Relaxed point defects in Cu2ZnSiTe3S (Cm)

Each is one defect in a periodic cell, named by the atoms that it adds and removes. Nearby atoms may have rearranged, and its site needn't be the most stable one. Unless it was free, the lattice is the bulk crystal's, which may come from another functional.

Sb in place of one Te atom (Cu24S12SbSi12Te35Zn12, charge -1), relaxed in r2SCAN:
96
Lattice="-12.3105 0 -5.7612 0.1701 -8.2367 11.5222 0.1701 8.2367 11.5222" pbc="T T T"
Zn -10.371 0.009 -3.103
Te -10.194 -2.121 -1.535
Te -10.167 2.128 -1.543
Cu -8.158 -1.84 -0.004
Cu -8.139 1.835 -0.004
Cu -12.223 2.309 -0.02
Te -12.051 0.026 1.183
Te -3.896 -0.017 1.209
S -8.194 -0.004 1.342
S -0.056 -0.023 1.331
Zn -6.151 0.006 2.647
Zn -10.264 -4.117 2.672
Si -9.959 -0.017 2.657
Si -1.793 0.082 2.72
Zn -10.252 4.116 2.678
Te -10.104 -6.241 4.226
Te -6.019 -2.121 4.222
Te -10.101 -2 4.234
Te -1.95 -1.997 4.201
Te -10.117 1.983 4.225
Te -6.051 2.126 4.217
Te -10.098 6.247 4.226
Sb -1.955 2.005 4.334
Cu -4.012 1.803 5.739
Cu -8.066 -5.963 5.755
Cu -8.063 -2.282 5.757
Cu 0.06 -2.264 5.763
Cu -3.979 -1.844 5.754
Cu -8.086 2.28 5.758
Cu -8.065 5.957 5.761
Te -11.976 -4.119 6.971
Te -3.832 -4.124 6.962
Te -7.912 -0.001 6.96
Te -11.983 4.108 6.961
Te -3.839 4.104 6.957
S -8.105 -4.122 7.098
S 0.028 -4.111 7.102
S -4.066 -0.007 7.1
S -8.124 4.117 7.103
S 0.046 4.129 7.114
Si -9.871 -4.126 8.411
Zn -6.093 -4.134 8.431
Si -1.726 -4.121 8.426
Zn -10.181 -0.005 8.428
Si -5.805 -0.018 8.426
Zn -2.026 0.002 8.403
Si -9.88 4.123 8.423
Zn -6.092 4.118 8.424
Si -1.725 4.122 8.41
Te -5.92 -6.249 9.988
Te -1.862 -6.108 9.996
Te -10.024 -2.126 9.981
Te -1.867 -2.117 9.98
Te -5.952 -2.006 9.992
Te -5.945 1.988 9.984
Te -10.023 2.127 9.984
Te -1.874 2.125 9.973
Te -1.87 6.108 9.991
Te -5.948 6.24 9.982
Cu 0.168 -6.4 11.543
Cu -3.903 -5.977 11.548
Cu -3.915 -2.278 11.518
Cu 0.16 -1.851 11.531
Cu -7.995 -1.847 11.52
Cu -7.989 1.836 11.52
Cu 0.149 1.834 11.522
Cu -3.912 2.271 11.517
Cu -3.917 5.958 11.526
Cu 0.164 6.38 11.519
Te -7.829 -4.125 12.724
Te -11.901 -0.003 12.727
Te -3.744 -0.002 12.725
Te -7.825 4.116 12.722
S -3.973 -4.115 12.854
S -8.037 -0.005 12.859
S 0.106 -0.004 12.866
S -3.966 4.111 12.857
Si -5.713 -4.126 14.175
Si -9.79 0.002 14.185
Zn -6.012 -0.016 14.188
Si -1.643 -0.007 14.2
Si -5.715 4.121 14.182
Zn -1.95 4.129 14.205
Zn -1.958 -4.24 14.262
Te -5.85 -2.129 15.748
Te -1.779 -2.007 15.722
Te -1.78 1.999 15.745
Te -5.856 2.12 15.737
Cu 0.235 -2.277 17.281
Cu -3.807 -1.855 17.282
Cu -3.825 1.831 17.281
Cu 0.245 2.276 17.292
Te -7.736 -0.002 18.489
S -3.871 -0.01 18.622
Si -5.627 -0.003 19.944
Zn -1.86 0.001 19.969

Sb in place of one Te atom (Cu24S12SbSi12Te35Zn12, atomic moments summing to 0.7 μB), relaxed in r2SCAN:
96
Lattice="-12.3105 0 -5.7612 0.1701 -8.2367 11.5222 0.1701 8.2367 11.5222" pbc="T T T"
Zn -10.364 -0.016 -3.119
Te -10.241 2.121 -1.554
Te -10.192 -2.124 -1.542
Cu -8.161 -1.841 -0.007
Cu -8.189 1.839 -0.022
Te -12.062 -0.007 1.209
Te -3.902 -0.004 1.192
S -8.192 0.002 1.332
S -0.057 -0.012 1.321
Zn -6.152 -0.017 2.638
Zn -10.264 -4.118 2.663
Si -9.944 -0.011 2.656
Si -1.796 0.046 2.687
Zn -10.238 4.126 2.676
Te -10.112 -6.24 4.222
Te -6.024 -2.123 4.221
Te -10.096 -1.993 4.221
Te -1.951 -1.997 4.197
Te -10.061 1.994 4.22
Te -5.961 2.114 4.211
Te -10.097 6.251 4.222
Sb -1.939 2.035 4.278
Cu -8.073 -5.962 5.747
Cu 0.062 -2.277 5.75
Cu -3.982 -1.842 5.747
Cu -8.018 2.267 5.749
Cu -8.068 -2.288 5.758
Cu -12.117 1.843 5.752
Cu -3.952 1.847 5.804
Cu 0.08 2.288 5.809
Cu -8.059 5.959 5.752
Te -11.973 -4.105 6.941
Te -3.835 -4.12 6.951
Te -7.903 -0.01 6.962
Te -11.979 4.113 6.96
Te -3.832 4.144 6.976
S -8.119 -4.129 7.097
S 0.026 -4.115 7.097
S -4.055 -0.016 7.111
S -8.114 4.115 7.091
S 0.037 4.145 7.119
Si -9.887 -4.1 8.4
Zn -6.096 -4.12 8.416
Si -1.731 -4.116 8.416
Zn -10.177 0.002 8.427
Si -5.806 -0.009 8.433
Zn -2.033 -0.001 8.436
Si -9.873 4.117 8.415
Zn -6.104 4.12 8.434
Si -1.723 4.131 8.435
Te -5.969 -6.241 9.979
Te -1.883 -6.106 9.986
Te -10.019 -2.123 9.987
Te -1.867 -2.122 9.984
Te -5.945 -2.003 9.985
Te -5.932 1.995 9.987
Te -10.016 2.128 9.982
Te -1.846 2.128 9.984
Te -1.867 6.119 9.998
Te -5.946 6.247 9.982
Cu 0.154 -6.393 11.525
Cu -3.932 -5.964 11.519
Cu -3.915 -2.266 11.515
Cu -7.983 -1.843 11.521
Cu 0.169 -1.829 11.51
Cu -7.983 1.839 11.516
Cu -3.898 2.279 11.515
Cu -3.919 5.96 11.522
Cu 0.169 6.383 11.519
Te -7.814 -4.124 12.719
Te -11.902 0.004 12.725
Te -3.74 0.006 12.716
Te -7.825 4.118 12.716
S -3.96 -4.11 12.839
S -8.033 -0.001 12.857
S 0.119 0.004 12.857
S -3.964 4.117 12.854
Zn -1.935 -4.18 14.211
Si -5.691 -4.109 14.166
Si -9.789 0.005 14.177
Zn -6.005 -0.001 14.177
Si -1.635 0.009 14.185
Si -5.716 4.12 14.176
Zn -1.95 4.12 14.197
Te -5.844 -2.121 15.741
Te -1.775 -1.993 15.712
Te -1.779 2.003 15.743
Te -5.859 2.124 15.735
Cu 0.237 -2.265 17.278
Cu -3.801 -1.828 17.265
Cu -3.828 1.837 17.273
Cu 0.25 2.279 17.283
Te -7.74 -0.001 18.475
S -3.877 0.002 18.619
Si -5.634 -0.004 19.935
Zn -1.863 0.003 19.959

Ga in place of one Si atom (Cu24GaS12Si11Te36Zn12, charge -1), relaxed in r2SCAN:
96
Lattice="-12.3105 0 -5.7612 0.1701 -8.2367 11.5222 0.1701 8.2367 11.5222" pbc="T T T"
S -12.267 0.001 -4.494
Zn -10.368 0.001 -3.138
Te -10.189 -2.111 -1.539
Te -10.192 2.117 -1.542
Cu -8.157 -1.832 -0.008
Cu -8.163 1.827 -0.008
Te -12.071 -0.002 1.191
Te -3.986 0 1.174
S -8.215 -0.002 1.348
Zn -6.164 0 2.641
Zn -10.237 -4.115 2.66
Si -9.974 0.003 2.656
Ga -1.812 0.002 2.661
Zn -10.238 4.117 2.66
Te -10.072 -6.233 4.201
Te -6.025 -2.118 4.234
Te -10.107 -1.99 4.221
Te -10.107 1.997 4.225
Te -6.028 2.124 4.228
Te -10.074 6.241 4.196
Te -1.945 -2.041 4.266
Te -1.946 2.041 4.273
Cu -12.106 -6.384 5.741
Cu -12.104 6.39 5.739
Cu -8.052 -5.961 5.756
Cu -8.075 -2.28 5.756
Cu 0.083 -2.299 5.773
Cu -3.987 -1.861 5.773
Cu -3.994 1.857 5.773
Cu -8.072 2.277 5.755
Cu 0.084 2.296 5.774
Cu -8.057 5.96 5.756
Te -11.99 -4.122 6.969
Te -3.841 -4.138 6.978
Te -7.909 -0.001 6.963
Te -11.986 4.124 6.964
Te -3.841 4.136 6.977
S -8.13 -4.119 7.096
S 0.038 -4.132 7.12
S -4.052 -0.002 7.091
S -8.129 4.117 7.094
S 0.039 4.131 7.119
Si -9.884 -4.127 8.422
Zn -6.11 -4.134 8.424
Si -1.726 -4.135 8.432
Zn -10.176 0.001 8.431
Si -5.795 0.002 8.418
Zn -2.034 -0.002 8.422
Si -9.883 4.133 8.42
Zn -6.11 4.131 8.424
Si -1.725 4.139 8.431
Te -5.951 -6.244 9.974
Te -1.86 -6.114 10.012
Te -10.015 -2.125 9.986
Te -1.865 -2.124 9.983
Te -5.938 -1.996 9.975
Te -5.935 2 9.981
Te -10.015 2.132 9.98
Te -1.865 2.128 9.977
Te -1.858 6.12 10.014
Te -5.951 6.247 9.968
Cu -3.927 -5.968 11.519
Cu -3.909 -2.284 11.521
Cu -7.976 -1.848 11.515
Cu 0.163 -1.849 11.531
Cu -7.979 1.846 11.514
Cu 0.159 1.849 11.53
Cu -3.901 2.285 11.521
Cu -3.928 5.969 11.517
Te -7.805 -4.13 12.712
Te -11.894 0.001 12.732
Te -3.733 0 12.714
Te -7.803 4.126 12.715
S -8.02 0 12.846
S -3.957 -4.123 12.859
S 0.113 0 12.862
S -3.955 4.125 12.858
Si -5.703 -4.126 14.184
Zn -1.952 -4.142 14.232
Si -9.774 0.004 14.171
Zn -5.998 0.001 14.18
Si -1.636 0.002 14.193
Si -5.701 4.132 14.184
Zn -1.946 4.138 14.224
Te -5.843 -2.121 15.74
Te -1.773 -1.989 15.742
Te -1.769 1.994 15.744
Te -5.844 2.127 15.735
Cu 0.25 -2.273 17.291
Cu -3.812 -1.835 17.28
Cu -3.814 1.835 17.277
Cu 0.255 2.273 17.29
Te -7.72 0 18.478
S -3.856 0.001 18.624
Si -5.621 0.002 19.931
Zn -1.852 0.002 19.979

Ga in place of one Si atom (Cu24GaS12Si11Te36Zn12, atomic moments summing to 0.8 μB), relaxed in r2SCAN:
96
Lattice="-12.3105 0 -5.7612 0.1701 -8.2367 11.5222 0.1701 8.2367 11.5222" pbc="T T T"
S -12.272 -0.001 -4.495
Zn -10.369 0.003 -3.143
Te -10.196 -2.111 -1.54
Te -10.199 2.116 -1.543
Cu -8.162 -1.833 -0.008
Cu -8.165 1.832 -0.009
Te -12.072 0 1.197
Te -3.991 0.002 1.171
S -8.217 -0.001 1.344
Zn -6.167 0 2.637
Zn -10.236 -4.115 2.66
Si -9.971 0.002 2.661
Ga -1.815 0.002 2.658
Zn -10.238 4.117 2.656
Te -10.077 -6.232 4.201
Te -6.016 -2.116 4.233
Te -10.101 -1.991 4.224
Te -10.1 1.999 4.225
Te -6.022 2.122 4.227
Te -10.077 6.237 4.196
Te -1.944 -2.043 4.264
Te -1.946 2.049 4.259
Cu -12.109 -6.395 5.736
Cu -12.106 6.396 5.732
Cu -8.057 -5.96 5.755
Cu -8.068 -2.278 5.757
Cu 0.083 -2.296 5.777
Cu -3.984 -1.857 5.775
Cu -3.986 1.862 5.773
Cu -8.065 2.277 5.758
Cu 0.083 2.298 5.774
Cu -8.058 5.962 5.754
Te -11.988 -4.125 6.962
Te -3.839 -4.14 6.979
Te -7.907 -0.001 6.969
Te -11.985 4.124 6.964
Te -3.842 4.142 6.979
S -8.131 -4.12 7.096
S 0.038 -4.133 7.123
S -4.049 0.002 7.095
S -8.128 4.12 7.095
S 0.034 4.133 7.12
Si -9.887 -4.118 8.419
Zn -6.11 -4.116 8.42
Si -1.727 -4.13 8.434
Zn -10.177 0.002 8.433
Si -5.794 0.003 8.423
Zn -2.032 -0.002 8.43
Si -9.882 4.124 8.419
Zn -6.108 4.119 8.423
Si -1.728 4.134 8.433
Te -5.959 -6.234 9.97
Te -1.865 -6.115 10.012
Te -10.014 -2.124 9.988
Te -1.861 -2.124 9.989
Te -5.936 -1.992 9.981
Te -5.933 1.998 9.986
Te -10.014 2.131 9.984
Te -1.863 2.127 9.983
Te -1.864 6.12 10.012
Te -5.958 6.243 9.971
Cu -3.931 -5.964 11.513
Cu -3.907 -2.283 11.523
Cu -7.976 -1.845 11.516
Cu 0.166 -1.848 11.532
Cu -7.979 1.845 11.516
Cu 0.164 1.849 11.531
Cu -3.902 2.286 11.524
Cu -3.931 5.968 11.514
Te -7.807 -4.127 12.714
Te -11.9 0 12.732
Te -3.734 0 12.716
Te -7.802 4.125 12.717
S -8.023 -0.001 12.85
S -3.96 -4.125 12.859
S 0.114 0 12.864
S -3.952 4.126 12.861
Si -5.704 -4.12 14.183
Zn -1.945 -4.125 14.217
Si -9.779 0.006 14.168
Zn -5.999 0.004 14.177
Si -1.637 0.003 14.193
Si -5.699 4.127 14.185
Zn -1.94 4.127 14.222
Te -5.847 -2.117 15.741
Te -1.774 -1.99 15.743
Te -1.773 1.992 15.748
Te -5.848 2.125 15.738
Cu 0.251 -2.272 17.29
Cu -3.813 -1.831 17.277
Cu -3.818 1.835 17.278
Cu 0.253 2.273 17.29
Te -7.725 0 18.477
S -3.864 0 18.626
Si -5.627 0.007 19.93
Zn -1.857 0.004 19.975

Ag in place of one Zn atom (AgCu12S6Si6Te18Zn5, charge -1), loosely relaxed in r2SCAN:
48
Lattice="-3.9901 -8.2367 5.7611 3.9901 -8.2367 -5.7611 8.2353 -4.1183 5.7612" pbc="T T T"
S 3.793 -8.233 -4.513
Te 2.046 -6.257 -1.552
Te 6.119 -10.422 -1.494
Te 2.041 -10.224 -1.531
Cu 4.083 -14.187 0.014
Cu 4.063 -10.532 0.01
Cu 8.149 -10.086 0.013
Cu 4.064 -5.939 0.007
Te 8.263 -12.359 1.21
Te 0.171 -12.345 1.23
Te 4.241 -8.237 1.187
Te 0.185 -4.125 1.218
S -0.05 -8.23 1.332
S 8.103 -8.236 1.339
S 4.021 -4.108 1.342
S 4.013 -12.358 1.357
Ag 1.954 -16.47 2.598
Si 6.381 -16.469 2.627
Si 10.382 -12.368 2.628
Zn 1.975 -8.238 2.649
Si 2.276 -12.358 2.716
Zn 6.023 -12.37 2.67
Si -1.794 -8.226 2.681
Si 6.336 -8.244 2.651
Si 2.287 -4.119 2.707
Te 6.186 -18.452 4.201
Te 6.204 -14.495 4.222
Te 2.124 -10.334 4.221
Te -1.959 -10.224 4.242
Te 6.196 -10.23 4.221
Te 6.187 -6.243 4.189
Te 2.117 -6.14 4.216
Te 2.133 -14.289 4.282
Te -1.947 -6.242 4.253
Cu 8.239 -10.506 5.747
Cu 8.188 -18.709 5.751
Cu 4.164 -14.622 5.779
Cu 8.228 -14.199 5.762
Cu 0.083 -10.51 5.762
Cu 4.158 -10.068 5.763
Cu 4.152 -6.39 5.752
Cu 8.188 -5.989 5.75
Te 0.365 -8.232 6.923
Te 4.35 -12.347 6.971
S 4.179 -8.227 7.103
Zn 6.136 -16.472 8.439
Zn 2.058 -12.339 8.405
Zn 6.173 -8.233 8.448

Ag in place of one Zn atom (AgCu12S6Si6Te18Zn5, charge -3), loosely relaxed in r2SCAN:
48
Lattice="-3.9901 -8.2367 5.7611 3.9901 -8.2367 -5.7611 8.2353 -4.1183 5.7612" pbc="T T T"
S 3.821 -8.218 -4.517
Te 2.051 -10.222 -1.58
Te 2.048 -6.235 -1.558
Te 6.127 -10.391 -1.39
Cu 0.012 -10.072 -0.011
Cu 8.261 -10.042 0.008
Cu 4.057 -14.168 0.055
Cu 4.023 -10.483 0.066
Cu 4.007 -6.011 0.107
Te 0.33 -12.33 1.242
Te 8.312 -12.342 1.167
S 8.658 -8.199 1.245
Te 0.172 -4.104 1.22
Te 3.807 -8.26 1.304
S -0.239 -8.208 1.3
S 4.067 -12.347 1.397
S 3.953 -4.114 1.392
Si 6.472 -8.231 2.166
Si 6.406 -16.459 2.6
Si 10.398 -12.332 2.616
Zn 1.685 -8.237 2.633
Ag 1.938 -16.453 2.669
Zn -1.845 -12.326 2.701
Zn 6.113 -12.267 2.678
Zn 6.004 -4.186 2.687
Si 2.355 -12.36 2.78
Si 2.236 -4.099 2.776
Te 6.236 -18.458 4.137
Te 6.271 -14.457 4.143
Te 6.191 -10.136 4.121
Te 6.182 -6.332 4.101
Te -1.947 -6.225 4.226
Te 2.071 -10.328 4.267
Te -1.959 -10.193 4.27
Te 2.067 -6.139 4.254
Te 2.127 -14.298 4.392
Cu 8.211 -18.691 5.742
Cu 4.274 -14.617 5.734
Cu 8.162 -10.47 5.69
Cu 4.186 -10.061 5.706
Cu 4.187 -6.388 5.699
Cu 8.123 -5.973 5.705
Cu 0.058 -10.519 5.836
Te 4.26 -12.34 6.956
Te 0.341 -8.223 6.959
S 4.176 -8.225 7.047
Si 6.313 -12.347 8.431
Zn 6.146 -8.214 8.403

Ag in place of one Zn atom (AgCu12S6Si6Te18Zn5, atomic moments summing to 0.8 μB), relaxed in r2SCAN:
48
Lattice="-3.9901 -8.2367 5.7611 3.9901 -8.2367 -5.7611 8.2353 -4.1183 5.7612" pbc="T T T"
S 3.805 -8.237 -4.503
Te 2.037 -6.252 -1.558
Te 6.118 -10.422 -1.491
Te 2.033 -10.216 -1.541
Cu 4.068 -14.162 -0.014
Cu 4.06 -10.548 -0.005
Cu 8.145 -10.071 0.01
Cu 4.058 -5.928 -0.005
Te 8.257 -12.358 1.202
Te 0.171 -12.349 1.211
Te 4.233 -8.24 1.172
Te 0.183 -4.122 1.212
S -0.046 -8.229 1.334
S 8.107 -8.233 1.349
S 4.023 -4.109 1.346
S 4.016 -12.36 1.362
Ag 1.991 -16.47 2.588
Si 6.378 -16.462 2.621
Si 10.386 -12.359 2.626
Zn 1.983 -8.239 2.643
Si 2.268 -12.361 2.704
Zn 6.028 -12.366 2.674
Si -1.79 -8.231 2.677
Si 6.329 -8.248 2.651
Si 2.278 -4.122 2.694
Te 6.176 -18.444 4.192
Te 6.2 -14.493 4.222
Te 2.123 -10.341 4.222
Te -1.966 -10.224 4.238
Te 6.194 -10.23 4.225
Te -1.967 -6.247 4.243
Te 6.181 -6.248 4.189
Te 2.116 -6.137 4.215
Te 2.131 -14.292 4.287
Cu 8.173 -18.725 5.744
Cu 8.236 -10.514 5.745
Cu 4.146 -6.399 5.75
Cu 8.184 -5.985 5.744
Cu 4.158 -14.63 5.775
Cu 8.228 -14.188 5.758
Cu 0.075 -10.525 5.754
Cu 4.152 -10.063 5.76
Te 0.358 -8.224 6.904
Te 4.345 -12.347 6.967
S 4.176 -8.228 7.1
Zn 6.151 -16.467 8.434
Zn 2.065 -12.345 8.413
Zn 6.177 -8.232 8.445

Bi in place of one Si atom (BiCu12S6Si5Te18Zn6, charge -1), loosely relaxed in r2SCAN:
48
Lattice="-3.9901 -8.2367 5.7611 3.9901 -8.2367 -5.7611 8.2353 -4.1183 5.7612" pbc="T T T"
S 4.633 -8.198 -4.811
Te 6.06 -10.299 -1.584
Te 1.953 -10.368 -1.352
Te 1.992 -6.135 -1.351
Cu 0.101 -1.858 -0.099
Cu 4.089 -14.194 -0.002
Cu 4.056 -10.531 0.038
Cu 8.066 -10.077 -0.009
Cu 4.081 -5.924 0.068
Te 7.838 -12.38 1.094
Te 4.237 -8.238 1.227
Te 0.155 -4.038 1.223
Te 0.102 -12.43 1.252
S -0.088 -8.244 1.315
S 3.935 -12.382 1.367
S 8.068 -8.262 1.377
S 4.05 -4.068 1.373
Bi 10.536 -12.37 2.377
Zn 2.162 -16.435 2.619
Zn 1.923 -8.251 2.623
Si 6.412 -16.478 2.695
Si 2.2 -12.386 2.688
Zn 5.875 -12.377 2.73
Zn 10.088 -8.306 2.707
Si -1.814 -8.245 2.655
Si 6.322 -8.25 2.712
Si 2.267 -4.08 2.665
Te -1.869 -10.266 4.138
Te -1.862 -6.215 4.121
Te 2.097 -6.128 4.149
Te 2.136 -10.364 4.202
Te 6.186 -18.468 4.287
Te 6.153 -14.506 4.268
Te 2.104 -14.362 4.256
Te 6.169 -10.237 4.27
Te 6.208 -6.237 4.275
Cu 8.329 -18.685 5.618
Cu 4.104 -6.422 5.722
Cu 4.112 -14.658 5.815
Cu 0.113 -10.493 5.758
Cu 4.134 -10.085 5.8
Cu 8.131 -14.262 5.864
Cu 8.164 -10.46 5.857
Te 4.291 -12.37 6.997
Te 0.396 -8.226 6.962
S 4.157 -8.232 7.112
Zn 6.159 -8.182 8.449
Zn 2.049 -12.344 8.487

Bi in place of one Si atom (BiCu24S12Si11Te36Zn12, charge +1), relaxed in r2SCAN:
96
Lattice="-12.3105 0 -5.7612 0.1701 -8.2367 11.5222 0.1701 8.2367 11.5222" pbc="T T T"
S -11.96 0.004 -4.742
Zn -10.224 -0.004 -3.172
Te -10.229 -2.104 -1.553
Te -10.224 2.105 -1.559
Cu -8.189 -1.832 -0.026
Cu -8.192 1.824 -0.026
Cu -12.221 2.318 0.043
Te -4.129 -0.003 1.086
Te -12.1 0.001 1.197
S -8.256 -0.002 1.33
Zn -10.21 -4.087 2.642
Zn -10.211 4.095 2.641
Si -10.001 0.004 2.661
Zn -6.269 0.004 2.669
Bi -1.709 -0.001 2.698
Te -10.002 6.217 4.149
Te -10.011 -6.208 4.151
Te -6.075 -2.123 4.214
Te -10.125 -1.989 4.224
Te -10.119 1.996 4.223
Te -6.066 2.127 4.214
Te -2.067 -2.236 4.474
Te -2.047 2.249 4.476
Cu -12.045 -6.341 5.652
Cu -12.035 6.343 5.656
Cu -8.034 -5.953 5.753
Cu -8.102 -2.278 5.764
Cu 0.069 -2.312 5.802
Cu -8.095 2.282 5.766
Cu -8.024 5.957 5.756
Cu -4.143 -1.897 5.87
Cu -4.13 1.882 5.872
Te -3.836 -4.186 6.998
Te -12.013 -4.128 6.97
Te -7.933 0.002 6.956
Te -12.008 4.129 6.97
Te -3.837 4.18 6.998
S 0.058 -4.151 7.137
S -8.151 -4.12 7.094
S -4.09 -0.007 7.126
S -8.141 4.125 7.094
S 0.06 4.158 7.136
Si -9.903 -4.12 8.423
Zn -6.15 -4.098 8.43
Si -1.698 -4.121 8.445
Zn -10.192 0.003 8.422
Si -5.851 0.004 8.44
Zn -2.042 0.005 8.432
Si -9.894 4.126 8.42
Zn -6.14 4.107 8.433
Si -1.699 4.133 8.444
Te -5.974 -6.232 9.954
Te -1.855 -6.114 10.003
Te -10.014 -2.123 9.977
Te -1.877 -2.117 9.985
Te -5.948 -1.995 9.985
Te -5.944 2.002 9.988
Te -10.019 2.13 9.974
Te -1.871 2.131 9.98
Te -1.846 6.127 10.01
Te -5.971 6.254 9.957
Cu -3.944 -5.949 11.482
Cu -12.043 -2.267 11.526
Cu -3.917 -2.28 11.52
Cu 0.148 -1.854 11.529
Cu -7.986 -1.849 11.511
Cu -7.991 1.851 11.505
Cu 0.15 1.853 11.527
Cu -12.049 2.27 11.53
Cu -3.906 2.29 11.514
Cu -3.936 5.948 11.479
Te -7.797 -4.138 12.683
Te -11.878 0.002 12.727
Te -3.737 0.004 12.701
Te -7.795 4.134 12.687
S -8.005 0.002 12.828
S 0.112 0.001 12.845
S -3.951 -4.127 12.852
S -3.949 4.129 12.853
Si -9.753 0.002 14.149
Si -5.71 -4.118 14.17
Zn -1.961 -4.062 14.198
Zn -5.992 0.001 14.168
Si -1.633 0.003 14.17
Si -5.709 4.121 14.167
Zn -1.951 4.073 14.199
Te -5.821 -2.121 15.729
Te -1.755 -1.964 15.74
Te -1.753 1.973 15.74
Te -5.831 2.128 15.729
Cu -3.793 -1.819 17.263
Cu -3.8 1.817 17.256
Te -7.642 0.004 18.444
S -3.812 0.002 18.618
Si -5.575 0.006 19.916
Zn -1.809 0.003 19.963

Bi in place of one Si atom (BiCu24S12Si11Te36Zn12, atomic moments summing to 0.7 μB), loosely relaxed in r2SCAN:
96
Lattice="-12.3105 0 -5.7612 0.1701 -8.2367 11.5222 0.1701 8.2367 11.5222" pbc="T T T"
S -11.821 0.002 -4.771
Zn -10.168 0.001 -3.16
Te -10.205 -2.106 -1.554
Te -10.205 2.111 -1.556
Cu -12.217 -2.309 0.035
Cu -8.172 -1.82 -0.032
Cu -8.178 1.821 -0.028
Cu -12.208 2.316 0.038
Te -4.242 0.001 1.057
Te -12.098 0.003 1.188
S -8.274 0.001 1.331
Bi -1.701 -0.002 2.547
Zn -10.211 -4.08 2.623
Zn -10.205 4.083 2.621
Si -10.01 0.004 2.66
Zn -6.296 0.001 2.678
Te -9.99 -6.206 4.128
Te -9.985 6.209 4.122
Te -6.05 -2.127 4.223
Te -10.123 -1.988 4.216
Te -10.117 1.994 4.218
Te -6.049 2.126 4.227
Te -2.028 -2.193 4.434
Te -2.019 2.19 4.434
Cu -12.021 -6.338 5.642
Cu -12.008 6.338 5.644
Cu -8.023 -5.952 5.741
Cu -8.092 -2.276 5.749
Cu -8.019 5.955 5.744
Cu -8.089 2.276 5.753
Cu -4.094 -1.888 5.854
Cu -4.087 1.883 5.858
Te -7.92 -0.001 6.95
Te -3.835 -4.172 7.006
Te -11.995 -4.128 6.955
Te -11.992 4.128 6.955
Te -3.834 4.176 7.002
S -8.147 -4.116 7.079
S 0.049 -4.149 7.127
S -4.076 -0.003 7.115
S -8.14 4.12 7.081
S 0.053 4.155 7.131
Si -9.891 -4.123 8.416
Zn -6.143 -4.109 8.411
Si -1.709 -4.132 8.442
Zn -10.179 -0.001 8.42
Si -5.828 0.003 8.427
Zn -2.04 0.001 8.428
Si -9.886 4.127 8.415
Zn -6.133 4.116 8.412
Si -1.709 4.139 8.442
Te -5.976 -6.232 9.933
Te -5.966 6.246 9.932
Te -1.844 -6.114 10.018
Te -10.006 -2.128 9.976
Te -1.871 -2.127 9.979
Te -5.939 -1.998 9.968
Te -5.932 2.003 9.972
Te -10.004 2.13 9.972
Te -1.868 2.13 9.979
Te -1.836 6.127 10.015
Cu -3.949 -5.944 11.461
Cu -12.042 -2.27 11.521
Cu -3.91 -2.292 11.512
Cu -7.97 -1.851 11.505
Cu 0.152 -1.853 11.525
Cu -7.968 1.852 11.503
Cu 0.156 1.852 11.525
Cu -12.037 2.274 11.519
Cu -3.901 2.29 11.513
Cu -3.939 5.945 11.461
Te -7.778 -4.141 12.677
Te -11.873 0.003 12.712
Te -3.726 -0.001 12.695
Te -7.783 4.142 12.678
S -3.947 -4.134 12.846
S -7.994 0.002 12.821
S 0.121 0 12.845
S -3.944 4.134 12.844
Si -9.745 0.002 14.139
Si -5.697 -4.13 14.17
Zn -1.95 -4.111 14.205
Zn -5.979 0.001 14.165
Si -1.628 0 14.17
Si -5.697 4.133 14.165
Zn -1.947 4.108 14.204
Te -5.813 -2.128 15.718
Te -1.755 -1.982 15.731
Te -1.75 1.982 15.732
Te -5.817 2.133 15.718
Cu -3.788 -1.827 17.263
Cu -3.788 1.832 17.258
Te -7.616 0.003 18.427
S -3.791 0.003 18.609
Si -5.554 0.007 19.906
Zn -1.804 0.007 19.972

Co in place of one Si atom (CoCu12S6Si5Te18Zn6, charge -1, atomic moments summing to 1.9 μB), loosely relaxed in r2SCAN:
48
Lattice="-3.9901 -8.2367 5.7611 3.9901 -8.2367 -5.7611 8.2353 -4.1183 5.7612" pbc="T T T"
S 4.021 -8.225 -4.487
Co 2.219 -8.24 -3.16
Te 6.084 -10.337 -1.567
Te 2.027 -10.175 -1.513
Te 2.05 -6.306 -1.505
Cu 0.028 -14.631 -0.022
Cu 4.064 -14.209 0.002
Cu 4.026 -10.525 -0.013
Cu 0.006 -10.112 0.006
Cu 8.094 -10.102 0.013
Cu 0.02 -6.365 -0.008
Cu 4.042 -5.944 0
Cu 0.023 -1.828 -0.01
Te 4.257 -16.474 1.222
Te 0.144 -12.377 1.223
Te 8.275 -12.356 1.235
Te 4.255 -8.241 1.19
Te 0.149 -4.094 1.213
S 4.024 -12.362 1.34
S -0.068 -8.238 1.317
S 4.043 -4.106 1.347
S 8.113 -8.252 1.36
Zn 1.924 -16.465 2.597
Zn 6.08 -12.375 2.605
Zn 1.968 -8.239 2.634
Si 6.359 -16.477 2.68
Si 2.271 -12.373 2.66
Zn 10.137 -8.325 2.733
Si -1.802 -8.238 2.657
Si 6.352 -8.244 2.677
Si 2.273 -4.104 2.661
Te 6.19 -14.488 4.235
Te 2.112 -14.359 4.225
Te 2.128 -10.366 4.207
Te -1.941 -10.24 4.201
Te 6.2 -10.246 4.229
Te -1.94 -6.231 4.186
Te 2.108 -6.121 4.193
Te 6.187 -18.456 4.263
Te 6.192 -6.257 4.255
Cu 4.141 -14.646 5.776
Cu 0.083 -10.502 5.76
Cu 4.156 -10.065 5.765
Cu 4.113 -6.371 5.772
Te 4.311 -12.356 6.978
S 4.12 -8.224 7.108
Zn 2.055 -12.352 8.473
Zn 6.133 -8.149 8.483
